Relaxed structures from a DFT study of Sb substituting for Si at the Σ11 (113)[1-10] symmetric tilt grain boundary in fluorite CoSi2

They can include metastable forms and reference structures, such as a clean host or a free molecule. Learned potentials proposed many of the starting structures, and made any amorphous part.

A periodic cell (Co60SbSi119), relaxed in r2SCAN with the first 26 atoms held:
180
Lattice="9.3966 6.233 0 -5.638 6.233 0 0 0 24.167" pbc="T T T"
Si -1.751 3.025 0.036
Si 1.753 2.995 0.038
Si 3.632 9.229 0.038
Si 0.128 9.258 0.036
Si -3.774 4.719 1.103
Si 3.744 4.719 1.103
Si 0.012 4.784 1.135
Si 1.891 11.017 1.135
Si -1.89 6.442 1.382
Si 5.627 6.442 1.382
Si 0.009 0.153 1.489
Si 1.889 6.386 1.489
Si 1.903 6.186 22.574
Si 3.783 12.419 22.574
Si -1.891 6.326 22.694
Si 5.626 6.326 22.694
Co -0.003 2.228 22.853
Co 1.876 8.461 22.853
Si -3.765 4.527 23.04
Si 3.752 4.527 23.04
Si -0.001 4.692 23.037
Si 1.878 10.925 23.037
Co -3.831 6.83 24.094
Co 3.687 6.83 24.094
Co 0.06 6.886 24.142
Co 7.578 6.886 24.142
Co -1.872 4.11 2.027
Co 5.644 4.11 2.027
Co 1.869 4.047 2.05
Co 3.749 10.279 2.05
Si 1.884 1.768 2.281
Si 0 8.034 2.279
Si 3.762 8.001 2.281
Si 7.518 8.034 2.279
Si -0.012 3.496 3.284
Si 3.768 3.492 3.265
Si 1.867 9.726 3.279
Si 5.649 9.725 3.264
Co -1.873 7.447 3.443
Co 5.643 7.447 3.442
Co -0.001 1.22 3.475
Co 1.878 7.452 3.475
Si -1.871 5.208 4.041
Si 1.878 5.2 4.037
Si 5.64 5.207 4.041
Si 3.76 11.434 4.035
Si -3.751 6.889 4.712
Si -0.005 6.899 4.732
Si 3.767 6.887 4.709
Si 7.512 6.901 4.731
Co -3.75 4.638 5.229
Co 3.759 4.637 5.231
Co 1.878 10.876 5.241
Co 0.001 4.646 5.251
Si -0.002 2.34 5.541
Si -1.87 8.565 5.531
Si 1.874 8.572 5.54
Si 5.644 8.566 5.53
Si -1.879 4.079 6.425
Si 1.884 4.069 6.415
Si 5.634 4.066 6.415
Si 3.765 10.298 6.397
Co 1.886 1.765 6.709
Co -0.002 8.006 6.748
Co 3.76 7.991 6.706
Co 7.515 8.016 6.747
Si 3.749 5.748 7.22
Si -3.749 5.757 7.213
Si 0.016 5.751 7.239
Si 7.524 5.765 7.21
Si 0.008 1.221 7.927
Si -1.884 7.442 7.941
Si 1.886 7.427 7.918
Si 5.633 7.442 7.94
Co 3.779 11.44 8.446
Co -1.873 5.209 8.487
Co 1.893 5.182 8.493
Co 5.624 5.198 8.465
Si 3.768 9.115 8.643
Si -1.884 2.919 8.713
Si 1.899 2.873 8.66
Si -0.017 9.138 8.724
Si 1.844 10.885 9.534
Si -3.684 4.629 9.647
Si 3.849 4.604 9.694
Si -0.063 4.651 9.659
Co 1.904 8.55 9.932
Co 0.036 2.378 9.968
Co -1.907 8.52 10.011
Co 5.604 8.567 9.981
Si -0.025 0.11 10.421
Si 5.653 6.212 10.527
Si 1.88 6.292 10.473
Si -1.896 6.145 10.602
Co 3.776 10.297 10.704
Co 1.884 4.023 10.761
Si 3.773 7.798 10.948
Si -0.023 7.873 10.933
Si 7.522 8.031 10.931
Si 1.867 1.573 10.951
Co 7.569 5.849 11.857
Co 0.068 5.647 12.001
Si 3.625 3.217 12.121
Si 0.099 3.26 12.114
Co -3.83 5.609 12.061
Co 3.705 5.579 12.059
Si 5.52 9.476 12.105
Sb 1.809 9.636 12.151
Si 1.842 1.46 13.219
Si -0.017 7.684 13.213
Si 3.759 7.657 13.228
Si 7.523 7.792 13.178
Si -1.9 6.021 13.462
Si 5.668 6.051 13.491
Si 1.876 6.061 13.572
Si 3.706 12.336 13.576
Co -0.003 2.213 14.146
Co -1.9 8.359 14.115
Co 5.626 8.392 14.119
Co 1.879 8.362 14.229
Si 3.759 4.435 14.382
Si -3.773 4.456 14.377
Si -0.009 4.481 14.384
Si 1.879 10.598 14.714
Si 1.885 2.745 15.383
Si -1.898 2.76 15.368
Si -0.051 8.961 15.393
Si 3.79 8.969 15.403
Co -1.891 5.039 15.54
Co 1.879 5.017 15.578
Co 5.617 5.032 15.572
Co 3.766 11.273 15.596
Si -0.002 1.063 16.141
Si 5.633 7.281 16.147
Si -1.893 7.275 16.152
Si 1.876 7.254 16.19
Si -3.751 5.59 16.848
Si -0.014 5.59 16.816
Si 3.754 5.584 16.854
Si 7.507 5.629 16.88
Co 7.512 7.861 17.345
Co 1.876 1.61 17.357
Co -0.014 7.839 17.36
Co 3.762 7.841 17.37
Si -1.889 3.93 17.64
Si 1.881 3.911 17.652
Si 5.622 3.912 17.665
Si 3.767 10.145 17.668
Si -0.004 2.191 18.523
Si -1.886 8.415 18.542
Si 1.873 8.419 18.532
Si 5.641 8.418 18.541
Co -0.004 4.499 18.818
Co 1.876 10.728 18.831
Co -3.757 4.484 18.864
Co 3.754 4.479 18.868
Si -3.769 6.739 19.348
Si 7.523 6.745 19.346
Si 0.003 6.739 19.352
Si 3.751 6.734 19.355
Si -1.873 5.054 20.05
Si 1.869 5.053 20.044
Si 3.753 11.287 20.048
Si 5.641 5.053 20.054
Co -0.002 1.069 20.596
Co -1.881 7.289 20.601
Co 1.877 7.299 20.6
Co 5.642 7.29 20.599
Si 3.762 3.344 20.836
Si -0.009 3.385 20.765
Si 1.871 9.614 20.772
Si 5.644 9.579 20.834
Si 1.949 1.624 21.772
Si -0.081 7.878 21.789
Si 3.83 7.856 21.77
Si 7.437 7.878 21.792
Co 1.849 3.908 22.085
Co -1.854 3.959 22.1
Co 5.662 3.958 22.101
Co 3.73 10.141 22.086

A periodic cell (Co60SbSi119), relaxed in r2SCAN with the first 26 atoms held:
180
Lattice="9.3966 6.233 0 -5.638 6.233 0 0 0 24.167" pbc="T T T"
Si -1.751 3.025 0.036
Si 1.753 2.995 0.038
Si 3.632 9.229 0.038
Si 0.128 9.258 0.036
Si -3.774 4.719 1.103
Si 3.744 4.719 1.103
Si 0.012 4.784 1.135
Si 1.891 11.017 1.135
Si -1.89 6.442 1.382
Si 5.627 6.442 1.382
Si 0.009 0.153 1.489
Si 1.889 6.386 1.489
Si 1.903 6.186 22.574
Si 3.783 12.419 22.574
Si -1.891 6.326 22.694
Si 5.626 6.326 22.694
Co -0.003 2.228 22.853
Co 1.876 8.461 22.853
Si -3.765 4.527 23.04
Si 3.752 4.527 23.04
Si -0.001 4.692 23.037
Si 1.878 10.925 23.037
Co -3.831 6.83 24.094
Co 3.687 6.83 24.094
Co 0.06 6.886 24.142
Co 7.578 6.886 24.142
Co 1.869 4.046 2.05
Co -1.874 4.11 2.026
Co 5.645 4.111 2.028
Co 3.749 10.28 2.051
Si 1.881 1.768 2.281
Si -0.003 8.034 2.279
Si 3.762 8.002 2.282
Si 7.515 8.034 2.279
Si -0.014 3.491 3.278
Si 3.768 3.491 3.264
Si 1.868 9.728 3.281
Si 5.647 9.726 3.269
Co -1.877 7.447 3.443
Co 5.642 7.448 3.445
Co -0.005 1.218 3.475
Co 1.876 7.452 3.473
Si -1.884 5.207 4.042
Si 1.874 5.2 4.035
Si 5.639 5.207 4.043
Si 3.757 11.433 4.037
Si -3.755 6.886 4.71
Si -0.008 6.898 4.729
Si 3.763 6.889 4.71
Si 7.509 6.9 4.735
Co -3.761 4.638 5.24
Co -0.01 4.642 5.238
Co 3.757 4.636 5.231
Co 1.879 10.879 5.246
Si -0.008 2.338 5.539
Si -1.88 8.565 5.53
Si 1.875 8.574 5.537
Si 5.643 8.565 5.536
Si -1.886 4.071 6.425
Si 1.872 4.06 6.397
Si 5.635 4.072 6.416
Si 3.757 10.305 6.418
Co 1.874 1.754 6.709
Co -0.003 8.013 6.739
Co 3.757 7.997 6.711
Co 7.517 8.009 6.752
Si -3.773 5.745 7.234
Si -0.006 5.756 7.217
Si 3.747 5.759 7.205
Si 7.529 5.755 7.231
Si 0 1.203 7.941
Si -1.886 7.43 7.916
Si 1.879 7.446 7.928
Si 5.631 7.446 7.94
Co 1.858 5.194 8.45
Co -1.886 5.2 8.48
Co 5.641 5.208 8.465
Co 3.753 11.425 8.501
Si -1.877 2.913 8.724
Si 1.871 2.867 8.65
Si 0 9.144 8.715
Si 3.764 9.113 8.654
Si 3.8 4.619 9.537
Si -0.077 4.627 9.643
Si -3.683 4.626 9.679
Si 1.797 10.876 9.67
Co -1.896 8.487 9.945
Co 0.026 2.341 9.992
Co 1.9 8.597 9.975
Co 5.625 8.563 9.982
Si 1.885 6.317 10.432
Si -0.032 0.069 10.484
Si 5.647 6.207 10.541
Si -1.868 6.147 10.59
Co 1.867 4.048 10.703
Co 3.758 10.258 10.76
Si 1.877 1.544 10.942
Si 0.039 7.884 10.931
Si 3.767 7.858 10.914
Si 7.516 7.966 10.949
Co 3.725 5.798 11.926
Co -3.808 5.582 12.049
Co 0.079 5.653 12.006
Co 7.576 5.656 12.006
Si 0.144 3.254 12.111
Sb 3.823 3.361 12.147
Si 2.001 9.497 12.118
Si 5.528 9.465 12.113
Si 1.868 1.425 13.225
Si 0.054 7.683 13.217
Si 3.757 7.735 13.212
Si 7.529 7.761 13.182
Si -1.863 6.005 13.461
Si 5.639 6.065 13.496
Si 1.928 6.086 13.583
Si 3.744 12.32 13.561
Co 0.014 2.199 14.131
Co 1.9 8.443 14.144
Co 5.638 8.388 14.123
Co -1.873 8.301 14.207
Si -3.756 4.452 14.378
Si 0.005 4.472 14.383
Si 1.876 10.716 14.381
Si 3.762 4.347 14.695
Si 1.865 2.725 15.402
Si -1.879 2.751 15.364
Si 0.033 8.963 15.398
Si 3.778 8.992 15.386
Co -1.879 5.027 15.546
Co 1.877 5.027 15.596
Co 5.649 5.036 15.571
Co 3.764 11.271 15.567
Si 0.001 1.051 16.139
Si 1.89 7.286 16.147
Si 5.643 7.285 16.142
Si -1.875 7.253 16.199
Si -3.753 5.579 16.838
Si -0.005 5.592 16.828
Si 7.524 5.601 16.826
Si 3.77 5.612 16.897
Co 7.52 7.85 17.342
Co 1.878 1.601 17.368
Co 0.011 7.841 17.365
Co 3.767 7.852 17.356
Si -1.882 3.919 17.642
Si 3.766 10.155 17.645
Si 1.88 3.905 17.669
Si 5.643 3.914 17.664
Si -0.003 2.187 18.528
Si -1.874 8.411 18.546
Si 1.889 8.423 18.531
Si 5.647 8.416 18.535
Co -0.001 4.496 18.826
Co 1.886 10.734 18.824
Co -3.755 4.48 18.858
Co 3.763 4.475 18.87
Si 7.526 6.743 19.34
Si -3.766 6.734 19.355
Si 0.011 6.737 19.355
Si 3.755 6.739 19.35
Si -1.873 5.052 20.048
Si 1.876 5.052 20.048
Si 3.758 11.286 20.045
Si 5.649 5.054 20.051
Co -0.002 1.067 20.599
Co -1.877 7.286 20.602
Co 1.884 7.3 20.599
Co 5.643 7.29 20.596
Si 3.765 3.342 20.838
Si -0.008 3.382 20.769
Si 1.875 9.618 20.768
Si 5.644 9.579 20.831
Si 1.951 1.623 21.771
Si -0.078 7.878 21.789
Si 3.834 7.857 21.772
Si 7.438 7.877 21.79
Co 1.85 3.907 22.086
Co -1.855 3.958 22.1
Co 5.663 3.959 22.1
Co 3.73 10.141 22.085

A periodic cell (Co60SbSi119), relaxed in r2SCAN with the first 26 atoms held:
180
Lattice="9.3966 6.233 0 -5.638 6.233 0 0 0 24.167" pbc="T T T"
Si -1.751 3.025 0.036
Si 1.753 2.995 0.038
Si 3.632 9.229 0.038
Si 0.128 9.258 0.036
Si -3.774 4.719 1.103
Si 3.744 4.719 1.103
Si 0.012 4.784 1.135
Si 1.891 11.017 1.135
Si -1.89 6.442 1.382
Si 5.627 6.442 1.382
Si 0.009 0.153 1.489
Si 1.889 6.386 1.489
Si 1.903 6.186 22.574
Si 3.783 12.419 22.574
Si -1.891 6.326 22.694
Si 5.626 6.326 22.694
Co -0.003 2.228 22.853
Co 1.876 8.461 22.853
Si -3.765 4.527 23.04
Si 3.752 4.527 23.04
Si -0.001 4.692 23.037
Si 1.878 10.925 23.037
Co -3.831 6.83 24.094
Co 3.687 6.83 24.094
Co 0.06 6.886 24.142
Co 7.578 6.886 24.142
Co -1.873 4.11 2.027
Co 5.645 4.111 2.027
Co 3.749 10.279 2.049
Co 1.87 4.046 2.051
Si 1.882 1.768 2.281
Si -0.002 8.034 2.279
Si 3.762 8.002 2.282
Si 7.516 8.034 2.279
Si -0.013 3.494 3.279
Si 3.769 3.492 3.266
Si 1.867 9.727 3.281
Si 5.646 9.724 3.264
Co -1.875 7.448 3.444
Co 5.643 7.447 3.445
Co -0.004 1.22 3.474
Co 1.876 7.452 3.476
Si -1.881 5.208 4.041
Si 1.877 5.201 4.036
Si 5.642 5.207 4.043
Si 3.756 11.434 4.034
Si -3.754 6.887 4.71
Si -0.007 6.901 4.733
Si 3.765 6.889 4.713
Si 7.511 6.9 4.734
Co -3.763 4.636 5.23
Co -0.005 4.645 5.241
Co 3.761 4.638 5.233
Co 1.881 10.878 5.245
Si -0.006 2.34 5.539
Si -1.877 8.565 5.533
Si 1.874 8.574 5.54
Si 5.644 8.565 5.535
Si -1.886 4.071 6.413
Si 1.878 4.061 6.399
Si 5.637 4.075 6.417
Si 3.759 10.303 6.414
Co 1.874 1.757 6.706
Co -0.005 8.013 6.75
Co 3.759 7.995 6.713
Co 7.519 8.011 6.75
Si -3.777 5.751 7.216
Si 0 5.757 7.224
Si 3.757 5.752 7.222
Si 7.533 5.757 7.228
Si 0.004 1.211 7.939
Si -1.891 7.446 7.936
Si 1.882 7.442 7.925
Si 5.633 7.445 7.939
Co -1.897 5.207 8.453
Co 1.877 5.18 8.455
Co 5.647 5.209 8.465
Co 3.76 11.431 8.492
Si -1.88 2.92 8.719
Si 1.876 2.88 8.65
Si 3.77 9.115 8.655
Si -0.011 9.159 8.715
Si -0.084 4.638 9.625
Si -3.683 4.623 9.665
Si 3.842 4.627 9.651
Si 1.813 10.88 9.655
Co 0.033 2.357 9.983
Co -1.927 8.561 9.979
Co 1.904 8.601 9.972
Co 5.627 8.553 9.986
Si 1.849 6.33 10.371
Si -0.015 0.08 10.477
Si -1.909 6.2 10.524
Si 5.68 6.19 10.55
Co 1.874 4.057 10.755
Co 3.767 10.264 10.751
Si 3.766 7.807 10.902
Si -0.013 7.964 10.899
Si 7.529 7.975 10.945
Si 1.876 1.594 10.954
Co -0.026 5.693 11.798
Co 3.809 5.619 11.891
Co -3.821 5.605 12.048
Co 7.604 5.671 11.996
Si 0.072 3.287 12.117
Si 3.67 3.26 12.104
Si 1.997 9.523 12.094
Si 5.552 9.487 12.099
Si -0.038 7.883 13.133
Si 1.872 1.459 13.213
Si 3.798 7.813 13.165
Si 7.533 7.754 13.179
Sb 1.856 5.994 13.443
Si -1.846 6.027 13.451
Si 5.636 6.041 13.461
Si 3.754 12.322 13.563
Co 0.009 2.176 14.143
Co -1.896 8.37 14.128
Co 5.648 8.395 14.114
Co 1.888 8.473 14.113
Si -3.754 4.465 14.369
Si 1.881 10.735 14.368
Si 3.812 4.338 14.546
Si -0.055 4.338 14.594
Si -1.905 2.737 15.38
Si 1.885 2.71 15.406
Si 0.017 8.975 15.382
Si 3.772 8.988 15.379
Co -1.897 5.042 15.563
Co 5.65 5.044 15.557
Co 3.762 11.264 15.567
Co 1.882 4.988 15.653
Si 0 1.041 16.149
Si 5.637 7.284 16.139
Si -1.882 7.276 16.155
Si 1.888 7.302 16.165
Si -3.762 5.581 16.846
Si 7.521 5.6 16.821
Si -0.012 5.609 16.859
Si 3.775 5.596 16.872
Co 7.517 7.848 17.348
Co -0.001 7.855 17.349
Co 1.879 1.596 17.369
Co 3.767 7.85 17.352
Si 3.765 10.152 17.645
Si -1.89 3.918 17.654
Si 1.885 3.894 17.686
Si 5.638 3.926 17.652
Si -0.003 2.185 18.53
Si -1.877 8.412 18.541
Si 1.884 8.425 18.526
Si 5.644 8.415 18.537
Co -0.005 4.495 18.832
Co 1.883 10.733 18.82
Co -3.759 4.479 18.864
Co 3.765 4.479 18.869
Si 0.007 6.742 19.347
Si 3.753 6.739 19.346
Si 7.524 6.742 19.343
Si -3.766 6.733 19.357
Si 1.876 5.054 20.049
Si 3.754 11.286 20.045
Si -1.876 5.053 20.053
Si 5.649 5.055 20.051
Co -0.003 1.066 20.601
Co -1.875 7.288 20.601
Co 1.881 7.303 20.595
Co 5.641 7.29 20.598
Si 3.766 3.343 20.837
Si -0.008 3.38 20.772
Si 1.873 9.619 20.767
Si 5.643 9.577 20.834
Si 1.951 1.624 21.77
Si -0.078 7.878 21.789
Si 3.831 7.857 21.771
Si 7.437 7.877 21.79
Co 1.85 3.907 22.086
Co -1.856 3.958 22.101
Co 5.664 3.959 22.1
Co 3.729 10.141 22.085

A periodic cell (Co60SbSi119), relaxed in r2SCAN with the first 26 atoms held:
180
Lattice="9.3966 6.233 0 -5.638 6.233 0 0 0 24.167" pbc="T T T"
Si -1.751 3.025 0.036
Si 1.753 2.995 0.038
Si 3.632 9.229 0.038
Si 0.128 9.258 0.036
Si -3.774 4.719 1.103
Si 3.744 4.719 1.103
Si 0.012 4.784 1.135
Si 1.891 11.017 1.135
Si -1.89 6.442 1.382
Si 5.627 6.442 1.382
Si 0.009 0.153 1.489
Si 1.889 6.386 1.489
Si 1.903 6.186 22.574
Si 3.783 12.419 22.574
Si -1.891 6.326 22.694
Si 5.626 6.326 22.694
Co -0.003 2.228 22.853
Co 1.876 8.461 22.853
Si -3.765 4.527 23.04
Si 3.752 4.527 23.04
Si -0.001 4.692 23.037
Si 1.878 10.925 23.037
Co -3.831 6.83 24.094
Co 3.687 6.83 24.094
Co 0.06 6.886 24.142
Co 7.578 6.886 24.142
Co -1.873 4.109 2.028
Co 5.644 4.109 2.029
Co 1.87 4.045 2.052
Co 3.749 10.278 2.051
Si 1.88 1.766 2.283
Si -0.002 8.032 2.281
Si 3.761 7.999 2.284
Si 7.514 8.032 2.28
Si -0.014 3.489 3.283
Si 3.768 3.489 3.268
Si 1.866 9.723 3.283
Si 5.647 9.721 3.268
Co -1.876 7.443 3.445
Co 5.641 7.442 3.447
Co -0.006 1.214 3.475
Co 1.876 7.447 3.476
Si -1.881 5.2 4.046
Si 1.876 5.193 4.042
Si 5.638 5.2 4.048
Si 3.754 11.426 4.041
Si -3.756 6.877 4.707
Si -0.007 6.89 4.732
Si 3.763 6.879 4.715
Si 7.508 6.89 4.736
Co -3.761 4.628 5.24
Co -0.006 4.636 5.249
Co 3.758 4.629 5.242
Co 1.875 10.869 5.251
Si -0.012 2.33 5.542
Si -1.876 8.556 5.534
Si 1.874 8.563 5.544
Si 5.639 8.555 5.538
Si -1.886 4.059 6.426
Si 1.876 4.053 6.412
Si 5.633 4.061 6.427
Si 3.756 10.287 6.417
Co 1.872 1.743 6.703
Co -0.002 7.996 6.747
Co 3.756 7.979 6.715
Co 7.51 7.996 6.753
Si -3.772 5.734 7.232
Si 0.004 5.739 7.237
Si 3.749 5.736 7.235
Si 7.521 5.74 7.238
Si 0 1.192 7.933
Si -1.891 7.413 7.914
Si 1.881 7.424 7.939
Si 5.627 7.424 7.943
Co -1.887 5.182 8.485
Co 1.874 5.173 8.485
Co 5.634 5.186 8.489
Co 3.754 11.41 8.489
Si 1.877 2.855 8.649
Si -1.89 2.897 8.724
Si -0.008 9.128 8.719
Si 3.761 9.093 8.661
Si -3.687 4.598 9.675
Si -0.074 4.619 9.655
Si 3.833 4.59 9.667
Si 1.804 10.855 9.661
Co 0.024 2.337 9.978
Co -1.911 8.479 9.96
Co 5.608 8.522 9.996
Co 1.902 8.575 9.983
Si -0.036 0.06 10.465
Si 1.861 6.29 10.463
Si -1.874 6.133 10.591
Si 5.647 6.158 10.585
Co 1.88 4.005 10.736
Co 3.756 10.255 10.751
Si 1.867 1.529 10.917
Si 3.754 7.795 10.934
Si 0.003 7.93 10.919
Si 7.518 7.951 10.931
Si 3.599 3.107 12.019
Co -3.829 5.591 12.036
Co 3.683 5.615 11.957
Co 0.065 5.659 11.984
Co 7.598 5.669 12.001
Si 0.137 3.262 12.103
Si 2.008 9.501 12.105
Si 5.501 9.461 12.102
Si 1.855 1.449 13.194
Si 3.75 7.703 13.199
Si -0.001 7.8 13.154
Si 7.558 7.823 13.159
Si -1.875 6.013 13.435
Si 5.769 6.127 13.461
Si 1.779 6.175 13.561
Si 3.746 12.338 13.568
Co 0.015 2.22 14.125
Co -1.897 8.284 14.108
Co 5.638 8.383 14.103
Co 1.89 8.452 14.12
Sb 3.769 4.487 14.297
Si -3.758 4.458 14.359
Si -0.022 4.49 14.371
Si 1.91 10.722 14.378
Si 1.843 2.72 15.405
Si -1.886 2.768 15.364
Si 0.043 8.953 15.396
Si 3.777 9.003 15.369
Co -1.893 5.046 15.535
Co 1.816 5.068 15.606
Co 5.715 5.067 15.589
Co 3.779 11.283 15.567
Si 0.002 1.065 16.135
Si 1.884 7.309 16.146
Si 5.65 7.307 16.147
Si -1.882 7.284 16.162
Si -3.749 5.594 16.84
Si -0.031 5.612 16.831
Si 7.546 5.619 16.836
Si 3.771 5.633 16.914
Co 3.766 7.871 17.348
Co 7.526 7.87 17.342
Co 1.882 1.615 17.367
Co -0.002 7.857 17.359
Si -1.885 3.937 17.638
Si 3.769 10.168 17.642
Si 1.88 3.923 17.655
Si 5.642 3.931 17.654
Si 0.001 2.198 18.529
Si -1.877 8.42 18.546
Si 1.883 8.434 18.526
Si 5.648 8.427 18.534
Co -0.002 4.506 18.823
Co 1.887 10.742 18.824
Co -3.754 4.49 18.859
Co 3.761 4.482 18.867
Si 0.009 6.748 19.349
Si 3.754 6.749 19.343
Si 7.526 6.753 19.337
Si -3.766 6.744 19.352
Si 1.874 5.059 20.046
Si 5.649 5.059 20.05
Si 3.759 11.292 20.046
Si -1.873 5.058 20.051
Co -0.001 1.072 20.598
Co -1.876 7.291 20.603
Co 1.883 7.306 20.596
Co 5.642 7.295 20.593
Si 3.765 3.347 20.836
Si -0.008 3.388 20.767
Si 1.874 9.622 20.767
Si 5.644 9.584 20.829
Si 1.952 1.625 21.772
Si -0.078 7.88 21.789
Si 3.833 7.859 21.772
Si 7.437 7.879 21.789
Co 1.849 3.91 22.084
Co -1.855 3.959 22.099
Co 5.663 3.961 22.099
Co 3.73 10.142 22.085

A periodic cell (Co60SbSi119), relaxed in r2SCAN with the first 26 atoms held:
180
Lattice="9.3966 6.233 0 -5.638 6.233 0 0 0 24.167" pbc="T T T"
Si -1.751 3.025 0.036
Si 1.753 2.995 0.038
Si 3.632 9.229 0.038
Si 0.128 9.258 0.036
Si -3.774 4.719 1.103
Si 3.744 4.719 1.103
Si 0.012 4.784 1.135
Si 1.891 11.017 1.135
Si -1.89 6.442 1.382
Si 5.627 6.442 1.382
Si 0.009 0.153 1.489
Si 1.889 6.386 1.489
Si 1.903 6.186 22.574
Si 3.783 12.419 22.574
Si -1.891 6.326 22.694
Si 5.626 6.326 22.694
Co -0.003 2.228 22.853
Co 1.876 8.461 22.853
Si -3.765 4.527 23.04
Si 3.752 4.527 23.04
Si -0.001 4.692 23.037
Si 1.878 10.925 23.037
Co -3.831 6.83 24.094
Co 3.687 6.83 24.094
Co 0.06 6.886 24.142
Co 7.578 6.886 24.142
Co -1.873 4.111 2.029
Co 5.643 4.109 2.026
Co 1.869 4.046 2.051
Co 3.749 10.279 2.051
Si 1.881 1.768 2.283
Si -0.003 8.033 2.28
Si 3.76 8.001 2.28
Si 7.515 8.035 2.28
Si -0.014 3.495 3.284
Si 3.767 3.49 3.267
Si 1.866 9.723 3.278
Si 5.646 9.728 3.269
Co -1.877 7.446 3.448
Co 5.64 7.447 3.442
Co -0.003 1.219 3.476
Co 1.875 7.449 3.473
Si -1.881 5.206 4.046
Si 1.874 5.198 4.037
Si 5.635 5.206 4.04
Si 3.755 11.432 4.039
Si -3.755 6.887 4.715
Si -0.008 6.897 4.73
Si 3.762 6.884 4.709
Si 7.508 6.895 4.73
Co -3.759 4.639 5.243
Co 3.758 4.634 5.234
Co 1.871 10.872 5.238
Co -0.008 4.642 5.253
Si -0.011 2.336 5.542
Si -1.877 8.56 5.54
Si 1.873 8.568 5.537
Si 5.637 8.563 5.531
Si -1.888 4.073 6.433
Si 1.879 4.071 6.402
Si 5.631 4.067 6.423
Si 3.752 10.288 6.405
Co 1.874 1.754 6.721
Co 0.001 8.004 6.747
Co 3.756 7.987 6.707
Co 7.503 8.006 6.744
Si -3.771 5.743 7.239
Si 3.756 5.747 7.223
Si 7.507 5.748 7.214
Si -0.002 5.756 7.229
Si -0.013 1.197 7.917
Si -1.879 7.442 7.945
Si 1.884 7.443 7.933
Si 5.622 7.428 7.937
Co -1.888 5.192 8.518
Co 1.886 5.209 8.48
Co 5.634 5.196 8.483
Co 3.723 11.396 8.466
Si 1.891 2.925 8.626
Si -1.92 2.89 8.712
Si 0.01 9.135 8.718
Si 3.75 9.087 8.664
Si -3.708 4.555 9.64
Si -0.019 4.585 9.564
Si 3.828 4.647 9.682
Si 1.779 10.807 9.65
Co -0.042 2.362 9.958
Co 5.588 8.505 9.997
Co -1.845 8.623 9.965
Co 1.91 8.564 9.999
Si 9.142 6.268 10.371
Si 1.852 6.301 10.489
Si 5.646 6.157 10.593
Si -1.763 5.91 10.698
Co 1.868 4.057 10.778
Co 3.781 10.271 10.774
Sb 1.897 1.368 10.94
Si 3.752 7.787 10.957
Si 0.002 7.944 10.954
Si 7.481 8.005 10.979
Co 7.578 5.651 12.008
Si 0.075 3.313 12.136
Si 3.711 3.295 12.127
Co 3.709 5.619 12.065
Co 0.092 5.669 12.071
Si 5.515 9.399 12.145
Si 2.005 9.49 12.123
Co -3.735 5.444 12.275
Si 3.754 7.702 13.229
Si 7.534 7.737 13.206
Si 0.023 7.778 13.194
Si 1.878 1.403 13.369
Si 5.648 6.023 13.474
Si -1.831 6.035 13.56
Si 1.882 6.108 13.601
Si 3.747 12.29 13.596
Co 0.008 2.202 14.145
Co 5.636 8.327 14.15
Co -1.872 8.398 14.129
Co 1.897 8.445 14.146
Si -3.742 4.405 14.43
Si 0.011 4.474 14.419
Si 3.762 4.463 14.397
Si 1.876 10.71 14.401
Si -1.885 2.747 15.38
Si 1.894 2.78 15.403
Si 0.002 8.993 15.378
Si 3.778 8.983 15.393
Co -1.864 5.023 15.598
Co 1.89 5.045 15.592
Co 5.636 5.037 15.556
Co 3.757 11.256 15.602
Si 0.003 1.048 16.148
Si 1.887 7.296 16.145
Si -1.872 7.277 16.15
Si 5.64 7.272 16.173
Si -3.75 5.587 16.846
Si 0.008 5.605 16.839
Si 7.512 5.596 16.83
Si 3.77 5.59 16.852
Co 0.005 7.854 17.348
Co 1.886 1.614 17.354
Co 3.764 7.843 17.364
Co 7.521 7.844 17.355
Si 5.635 3.925 17.648
Si -1.878 3.913 17.665
Si 1.889 3.92 17.663
Si 3.765 10.145 17.663
Si 0.005 2.189 18.526
Si -1.872 8.417 18.536
Si 1.882 8.424 18.528
Si 5.645 8.418 18.54
Co 0.008 4.498 18.831
Co 1.879 10.731 18.827
Co -3.755 4.482 18.866
Co 3.765 4.482 18.865
Si -3.763 6.738 19.345
Si 0.01 6.742 19.341
Si 7.527 6.74 19.348
Si 3.753 6.738 19.351
Si -1.869 5.054 20.049
Si 1.88 5.054 20.049
Si 3.755 11.286 20.046
Si 5.647 5.054 20.052
Co 0.003 1.068 20.597
Co -1.875 7.29 20.596
Co 1.88 7.302 20.598
Co 5.642 7.291 20.599
Si 3.765 3.345 20.834
Si -0.005 3.382 20.77
Si 1.872 9.617 20.769
Si 5.644 9.579 20.835
Si 1.953 1.623 21.77
Si -0.079 7.878 21.789
Si 3.832 7.857 21.772
Si 7.439 7.877 21.79
Co 1.851 3.907 22.087
Co -1.854 3.959 22.1
Co 5.663 3.958 22.101
Co 3.729 10.141 22.086
